Relaxed surfaces of Rh5InGa4 (P4/mmm)

Miller indices refer to the conventional cell with roughly a = 3.0 Å, c = 16.0 Å. A slab's termination, or an adsorbate's site, needn't be the most stable one. Unless it was free, the lattice is the bulk crystal's, which may come from another functional.

A (001) slab (8 Ga, 2 In and 10 Rh atoms), relaxed in r2SCAN:
20
Lattice="4.2229 0 0 0 4.2229 0 0 0 30.1882" pbc="T T F"
In 2.111 0 7.482
Rh 0 0 9.143
Rh 2.111 2.111 9.143
Ga 0 2.111 10.437
Ga 2.111 0 10.563
Rh 0 0 12.109
Rh 2.111 2.111 12.109
Ga 2.111 0 13.578
Ga 0 2.111 13.552
Rh 0 0 15.094
Rh 2.111 2.111 15.094
Ga 2.111 0 16.636
Ga 0 2.111 16.61
Rh 0 0 18.079
Rh 2.111 2.111 18.079
Ga 0 2.111 19.625
Ga 2.111 0 19.751
Rh 0 0 21.045
Rh 2.111 2.111 21.045
In 0 2.111 22.706

A (001) slab with CO added as an adsorbate (1 C, 16 Ga, 4 In, 1 O and 20 Rh atoms), relaxed in r2SCAN with the first 30 atoms held:
42
Lattice="4.2229 4.2229 0 -4.2229 4.2229 0 0 0 30.1882" pbc="T T F"
In -2.111 4.223 6.232
In 2.111 4.223 6.232
Rh 0 0 7.893
Rh -2.111 2.111 7.893
Rh 2.111 2.111 7.893
Rh 0 4.223 7.893
Ga 0 2.111 9.187
Ga 0 6.334 9.187
Ga -2.111 4.223 9.313
Ga 2.111 4.223 9.313
Rh 0 0 10.859
Rh -2.111 2.111 10.859
Rh 2.111 2.111 10.859
Rh 0 4.223 10.859
Ga 0 2.111 12.302
Ga -2.111 4.223 12.328
Ga 2.111 4.223 12.328
Ga 0 6.334 12.302
Rh 0 0 13.844
Rh -2.111 2.111 13.844
Rh 2.111 2.111 13.844
Rh 0 4.223 13.844
Ga 0 2.111 15.36
Ga -2.111 4.223 15.386
Ga 2.111 4.223 15.386
Ga 0 6.334 15.36
Rh 0 0 16.829
Rh -2.111 2.111 16.829
Rh 2.111 2.111 16.829
Rh 0 4.223 16.829
Ga 0.01 2.121 18.402
Ga -2.107 4.227 18.433
Ga 0.014 6.348 18.375
Ga 2.082 4.194 18.512
Rh 0.001 0.004 19.767
Rh -2.107 2.113 19.767
Rh -0.056 4.313 19.901
Rh -2.021 6.278 19.901
C -0.831 5.504 21.332
In -0.028 2.084 21.494
In -2.95 3.385 22.023
O -0.667 5.667 22.497

A (001) slab with CO added as an adsorbate (1 C, 16 Ga, 4 In, 1 O and 20 Rh atoms), relaxed in r2SCAN with the first 30 atoms held:
42
Lattice="4.2229 4.2229 0 -4.2229 4.2229 0 0 0 30.1882" pbc="T T F"
In -2.111 4.223 6.232
In 2.111 4.223 6.232
Rh 0 0 7.893
Rh -2.111 2.111 7.893
Rh 2.111 2.111 7.893
Rh 0 4.223 7.893
Ga 0 2.111 9.187
Ga 0 6.334 9.187
Ga -2.111 4.223 9.313
Ga 2.111 4.223 9.313
Rh 0 0 10.859
Rh -2.111 2.111 10.859
Rh 2.111 2.111 10.859
Rh 0 4.223 10.859
Ga 0 2.111 12.302
Ga -2.111 4.223 12.328
Ga 2.111 4.223 12.328
Ga 0 6.334 12.302
Rh 0 0 13.844
Rh -2.111 2.111 13.844
Rh 2.111 2.111 13.844
Rh 0 4.223 13.844
Ga 0 2.111 15.36
Ga -2.111 4.223 15.386
Ga 2.111 4.223 15.386
Ga 0 6.334 15.36
Rh 0 0 16.829
Rh -2.111 2.111 16.829
Rh 2.111 2.111 16.829
Rh 0 4.223 16.829
Ga 0.039 2.098 18.365
Ga -0.039 6.321 18.365
Ga 2.112 4.198 18.456
Ga -2.112 4.302 18.481
Rh -2.111 2.136 19.666
Rh -0.014 4.203 19.781
Rh 0.014 8.426 19.781
Rh 2.111 2.217 20.129
In -0.319 1.97 21.52
In 0.32 6.191 21.52
C 2.113 3.041 21.79
O 2.113 3.495 22.866

A (001) slab (16 Ga, 4 In and 20 Rh atoms), relaxed in r2SCAN with the first 30 atoms held:
40
Lattice="4.2229 4.2229 0 -4.2229 4.2229 0 0 0 30.1882" pbc="T T F"
In -2.111 4.223 6.232
In 2.111 4.223 6.232
Rh 0 0 7.893
Rh -2.111 2.111 7.893
Rh 2.111 2.111 7.893
Rh 0 4.223 7.893
Ga 0 2.111 9.187
Ga 0 6.334 9.187
Ga -2.111 4.223 9.313
Ga 2.111 4.223 9.313
Rh 0 0 10.859
Rh -2.111 2.111 10.859
Rh 2.111 2.111 10.859
Rh 0 4.223 10.859
Ga 0 2.111 12.302
Ga -2.111 4.223 12.328
Ga 2.111 4.223 12.328
Ga 0 6.334 12.302
Rh 0 0 13.844
Rh -2.111 2.111 13.844
Rh 2.111 2.111 13.844
Rh 0 4.223 13.844
Ga 0 2.111 15.36
Ga -2.111 4.223 15.386
Ga 2.111 4.223 15.386
Ga 0 6.334 15.36
Rh 0 0 16.829
Rh -2.111 2.111 16.829
Rh 2.111 2.111 16.829
Rh 0 4.223 16.829
Ga -0.001 2.111 18.404
Ga -2.112 4.222 18.406
Ga -0.001 6.334 18.45
Ga 2.111 4.222 18.455
Rh -0.001 4.223 19.788
Rh -2.111 6.333 19.788
Rh 2.108 6.333 19.788
Rh -0.002 8.443 19.788
In -0.003 2.109 21.504
In -2.112 4.223 21.506

A (001) slab (16 Ga, 4 In and 20 Rh atoms), relaxed in HSE06+D4 with the first 30 atoms held:
40
Lattice="4.2229 4.2229 0 -4.2229 4.2229 0 0 0 30.1882" pbc="T T F"
In -2.111 4.223 6.232
In 2.111 4.223 6.232
Rh 0 0 7.893
Rh -2.111 2.111 7.893
Rh 2.111 2.111 7.893
Rh 0 4.223 7.893
Ga 0 2.111 9.187
Ga 0 6.334 9.187
Ga -2.111 4.223 9.313
Ga 2.111 4.223 9.313
Rh 0 0 10.859
Rh -2.111 2.111 10.859
Rh 2.111 2.111 10.859
Rh 0 4.223 10.859
Ga 0 2.111 12.302
Ga -2.111 4.223 12.328
Ga 2.111 4.223 12.328
Ga 0 6.334 12.302
Rh 0 0 13.844
Rh -2.111 2.111 13.844
Rh 2.111 2.111 13.844
Rh 0 4.223 13.844
Ga 0 2.111 15.36
Ga -2.111 4.223 15.386
Ga 2.111 4.223 15.386
Ga 0 6.334 15.36
Rh 0 0 16.829
Rh -2.111 2.111 16.829
Rh 2.111 2.111 16.829
Rh 0 4.223 16.829
Ga 0 2.111 18.332
Ga 0 6.334 18.332
Ga -2.111 4.223 18.456
Ga 2.111 4.223 18.456
Rh 0 0 19.729
Rh -2.111 2.111 19.729
Rh 2.111 2.111 19.729
Rh 0 4.223 19.729
In 0 2.111 21.37
In 0 6.334 21.37

A (001) slab (8 Ga, 2 In and 10 Rh atoms), relaxed in RPBE:
20
Lattice="4.2991 0 0 0 4.2991 0 0 0 30.4846" pbc="T T F"
In 2.15 0 7.48
Rh 0 0 9.186
Rh 2.15 2.15 9.186
Ga 0 2.15 10.497
Ga 2.15 0 10.63
Rh 0 0 12.203
Rh 2.15 2.15 12.203
Ga 2.15 0 13.701
Ga 0 2.15 13.672
Rh 0 0 15.242
Rh 2.15 2.15 15.242
Ga 2.15 0 16.813
Ga 0 2.15 16.784
Rh 0 0 18.281
Rh 2.15 2.15 18.281
Ga 0 2.15 19.855
Ga 2.15 0 19.987
Rh 0 0 21.298
Rh 2.15 2.15 21.298
In 0 2.15 23.004

A (001) slab with H added as an adsorbate (16 Ga, 1 H, 4 In and 20 Rh atoms), relaxed in RPBE with the first 34 atoms held:
41
Lattice="4.2991 4.2991 0 -4.2991 4.2991 0 0 0 30.4846" pbc="T T F"
In -2.15 4.299 6.23
In 2.15 4.299 6.23
Rh 0 0 7.936
Rh -2.15 2.15 7.936
Rh 2.15 2.15 7.936
Rh 0 4.299 7.936
Ga 0 2.15 9.247
Ga 0 6.449 9.247
Ga -2.15 4.299 9.38
Ga 2.15 4.299 9.38
Rh 0 0 10.953
Rh -2.15 2.15 10.953
Rh 2.15 2.15 10.953
Rh 0 4.299 10.953
Ga 0 2.15 12.422
Ga 0 6.449 12.422
Ga -2.15 4.299 12.451
Ga 2.15 4.299 12.451
Rh 0 0 13.992
Rh -2.15 2.15 13.992
Rh 2.15 2.15 13.992
Rh 0 4.299 13.992
Ga 0 2.15 15.534
Ga 0 6.449 15.534
Ga -2.15 4.299 15.563
Ga 2.15 4.299 15.563
Rh 0 0 17.031
Rh -2.15 2.15 17.031
Rh 2.15 2.15 17.031
Rh 0 4.299 17.031
Ga 0 2.15 18.605
Ga 0 6.449 18.605
Ga -2.15 4.299 18.737
Ga 2.15 4.299 18.737
Rh 2.136 2.157 20.039
Rh 0.007 4.285 20.039
Rh -2.151 2.172 20.13
Rh -4.276 4.297 20.13
H -2.943 3.505 21.017
In 0.021 2.17 21.801
In -0.165 6.284 21.836

A (001) slab with H added as an adsorbate (16 Ga, 1 H, 4 In and 20 Rh atoms), relaxed in RPBE with the first 34 atoms held:
41
Lattice="4.2991 4.2991 0 -4.2991 4.2991 0 0 0 30.4846" pbc="T T F"
In -2.15 4.299 6.23
In 2.15 4.299 6.23
Rh 0 0 7.936
Rh -2.15 2.15 7.936
Rh 2.15 2.15 7.936
Rh 0 4.299 7.936
Ga 0 2.15 9.247
Ga 0 6.449 9.247
Ga -2.15 4.299 9.38
Ga 2.15 4.299 9.38
Rh 0 0 10.953
Rh -2.15 2.15 10.953
Rh 2.15 2.15 10.953
Rh 0 4.299 10.953
Ga 0 2.15 12.422
Ga 0 6.449 12.422
Ga -2.15 4.299 12.451
Ga 2.15 4.299 12.451
Rh 0 0 13.992
Rh -2.15 2.15 13.992
Rh 2.15 2.15 13.992
Rh 0 4.299 13.992
Ga 0 2.15 15.534
Ga 0 6.449 15.534
Ga -2.15 4.299 15.563
Ga 2.15 4.299 15.563
Rh 0 0 17.031
Rh -2.15 2.15 17.031
Rh 2.15 2.15 17.031
Rh 0 4.299 17.031
Ga 0 2.15 18.605
Ga 0 6.449 18.605
Ga -2.15 4.299 18.737
Ga 2.15 4.299 18.737
Rh -2.15 2.149 20.023
Rh -4.299 4.298 20.05
Rh 0 4.298 20.05
Rh 2.15 2.151 20.109
In -0.119 2.146 21.783
H 2.15 2.177 21.757
In 0.119 6.446 21.783

A (001) slab with CO added as an adsorbate (1 C, 16 Ga, 4 In, 1 O and 20 Rh atoms), relaxed in RPBE with the first 22 atoms held:
42
Lattice="4.2991 4.2991 0 -4.2991 4.2991 0 0 0 30.4846" pbc="T T F"
In -2.15 4.299 6.23
In 2.15 4.299 6.23
Rh 0 0 7.936
Rh -2.15 2.15 7.936
Rh 2.15 2.15 7.936
Rh 0 4.299 7.936
Ga 0 2.15 9.247
Ga 0 6.449 9.247
Ga -2.15 4.299 9.38
Ga 2.15 4.299 9.38
Rh 0 0 10.953
Rh -2.15 2.15 10.953
Rh 2.15 2.15 10.953
Rh 0 4.299 10.953
Ga 0 2.15 12.422
Ga 0 6.449 12.422
Ga -2.15 4.299 12.451
Ga 2.15 4.299 12.451
Rh 0 0 13.992
Rh -2.15 2.15 13.992
Rh 2.15 2.15 13.992
Rh 0 4.299 13.992
Ga 0.002 2.147 15.537
Ga -0.004 6.453 15.529
Ga -2.151 4.301 15.553
Ga 2.154 4.294 15.554
Rh 0.006 4.304 17.01
Rh 2.145 6.443 17.01
Rh -2.143 6.452 17.071
Rh -0.004 8.591 17.071
Ga -0.018 2.167 18.604
Ga -0.003 6.451 18.638
Ga -2.151 4.3 18.663
Ga 2.181 4.267 18.764
Rh -2.151 2.153 20.019
Rh -0.004 4.3 20.019
Rh 0.07 0.101 20.176
Rh 2.049 2.08 20.176
C 0.879 1.271 21.622
In 0.024 6.425 21.78
In -1.266 3.416 22.357
O 0.753 1.397 22.811

A (001) slab with CO added as an adsorbate (1 C, 16 Ga, 4 In, 1 O and 20 Rh atoms), relaxed in RPBE with the first 22 atoms held:
42
Lattice="4.2991 4.2991 0 -4.2991 4.2991 0 0 0 30.4846" pbc="T T F"
In -2.15 4.299 6.23
In 2.15 4.299 6.23
Rh 0 0 7.936
Rh -2.15 2.15 7.936
Rh 2.15 2.15 7.936
Rh 0 4.299 7.936
Ga 0 2.15 9.247
Ga 0 6.449 9.247
Ga -2.15 4.299 9.38
Ga 2.15 4.299 9.38
Rh 0 0 10.953
Rh -2.15 2.15 10.953
Rh 2.15 2.15 10.953
Rh 0 4.299 10.953
Ga 0 2.15 12.422
Ga 0 6.449 12.422
Ga -2.15 4.299 12.451
Ga 2.15 4.299 12.451
Rh 0 0 13.992
Rh -2.15 2.15 13.992
Rh 2.15 2.15 13.992
Rh 0 4.299 13.992
Ga 0.002 2.149 15.522
Ga 2.15 4.299 15.544
Ga -0.002 6.448 15.522
Ga -2.15 4.305 15.557
Rh 0 -0.001 17.024
Rh 0 4.299 17.024
Rh 2.15 6.447 17.005
Rh 2.15 2.162 17.129
Ga 0.024 2.135 18.596
Ga -0.024 6.434 18.596
Ga 2.15 4.277 18.699
Ga -2.15 4.381 18.721
Rh -2.15 2.179 19.914
Rh -0.015 4.275 20.028
Rh 0.015 8.574 20.028
Rh 2.15 2.262 20.428
In -0.34 1.982 21.825
In 0.34 6.281 21.825
C 2.15 3.042 22.125
O 2.15 3.493 23.218

A (001) slab (16 Ga, 4 In and 20 Rh atoms), relaxed in RPBE with the first 22 atoms held:
40
Lattice="4.2991 4.2991 0 -4.2991 4.2991 0 0 0 30.4846" pbc="T T F"
In -2.15 4.299 6.23
In 2.15 4.299 6.23
Rh 0 0 7.936
Rh -2.15 2.15 7.936
Rh 2.15 2.15 7.936
Rh 0 4.299 7.936
Ga 0 2.15 9.247
Ga 0 6.449 9.247
Ga -2.15 4.299 9.38
Ga 2.15 4.299 9.38
Rh 0 0 10.953
Rh -2.15 2.15 10.953
Rh 2.15 2.15 10.953
Rh 0 4.299 10.953
Ga 0 2.15 12.422
Ga 0 6.449 12.422
Ga -2.15 4.299 12.451
Ga 2.15 4.299 12.451
Rh 0 0 13.992
Rh -2.15 2.15 13.992
Rh 2.15 2.15 13.992
Rh 0 4.299 13.992
Ga 0 2.149 15.541
Ga -2.149 4.298 15.543
Ga 2.15 4.299 15.546
Ga 0.001 6.448 15.538
Rh -2.145 2.146 17.028
Rh -4.298 4.298 17.028
Rh 0.004 4.295 17.028
Rh -2.148 6.448 17.028
Ga -2.15 4.3 18.629
Ga 0 6.449 18.628
Ga 0 2.149 18.684
Ga 2.15 4.299 18.685
Rh -2.15 2.15 20.037
Rh -4.297 4.297 20.038
Rh -0.001 4.299 20.037
Rh -2.148 6.447 20.038
In -2.152 4.301 21.801
In -0.001 6.449 21.803
